Relaxed structures from a DFT study of the reaction MoOF* → MoF* + O* on Mo(110) precovered with 8.9 C per nm²

They can include metastable forms and reference structures, such as a clean host or a free molecule. Learned potentials proposed many of the starting structures, and made any amorphous part.

A slab (C10Mo64), relaxed in rev-vdW-DF2 with the first 32 atoms held:
74
Lattice="10.9074 0 0 -3.6358 10.2836 0 0 0 22.5" pbc="T T F"
Mo 0 0 6
Mo 2.727 0 6
Mo 5.454 0 6
Mo 8.181 0 6
Mo -0.909 2.571 6
Mo 1.818 2.571 6
Mo 4.545 2.571 6
Mo 7.272 2.571 6
Mo -1.818 5.142 6
Mo 0.909 5.142 6
Mo 3.636 5.142 6
Mo 6.363 5.142 6
Mo -2.727 7.713 6
Mo 0 7.713 6
Mo 2.727 7.713 6
Mo 5.454 7.713 6
Mo 0.909 1.285 8.226
Mo 3.636 1.285 8.226
Mo 6.363 1.285 8.226
Mo 9.089 1.285 8.226
Mo 0 3.856 8.226
Mo 2.727 3.856 8.226
Mo 5.454 3.856 8.226
Mo 8.181 3.856 8.226
Mo -0.909 6.427 8.226
Mo 1.818 6.427 8.226
Mo 4.545 6.427 8.226
Mo 7.272 6.427 8.226
Mo -1.818 8.998 8.226
Mo 0.909 8.998 8.226
Mo 3.636 8.998 8.226
Mo 6.363 8.998 8.226
Mo 5.498 7.774 10.314
Mo 5.345 0.079 10.356
Mo -1.772 5.123 10.396
Mo 0.001 7.701 10.417
Mo -3.554 10.21 10.378
Mo -0.924 10.257 10.433
Mo 1.794 2.522 10.47
Mo 9.946 2.535 10.547
Mo 4.51 2.601 10.523
Mo 7.234 2.603 10.506
Mo 0.952 5.099 10.538
Mo 3.651 5.184 10.546
Mo 6.393 5.169 10.453
Mo 8.18 7.617 10.472
Mo 8.125 0.03 10.608
Mo 2.758 7.765 10.564
C 9.756 0.797 11.808
C 2.894 9.548 11.86
Mo 6.212 1.286 12.628
Mo 5.41 4.098 12.646
C 6.77 5.684 12.6
Mo -0.68 6.313 12.577
Mo 5.068 6.9 12.598
Mo 0.979 8.876 12.602
Mo 2.527 3.586 12.668
Mo 8.209 4.126 12.66
C 0.876 4.895 12.734
Mo -1.947 8.857 12.652
Mo 6.294 9.132 12.652
Mo 3.337 0.847 12.79
Mo 0.644 1.396 12.886
C 3.791 5.266 12.896
Mo 2.226 6.481 12.888
C 4.464 2.425 13.027
Mo 8.753 1.609 13.298
Mo 3.708 9.081 13.587
Mo 7.844 6.815 13.758
C 1.82 0.136 13.868
Mo -0.359 3.906 14.026
C 2.134 8.118 14.126
C -1.732 5.364 14.169
C -0.595 1.969 14.404
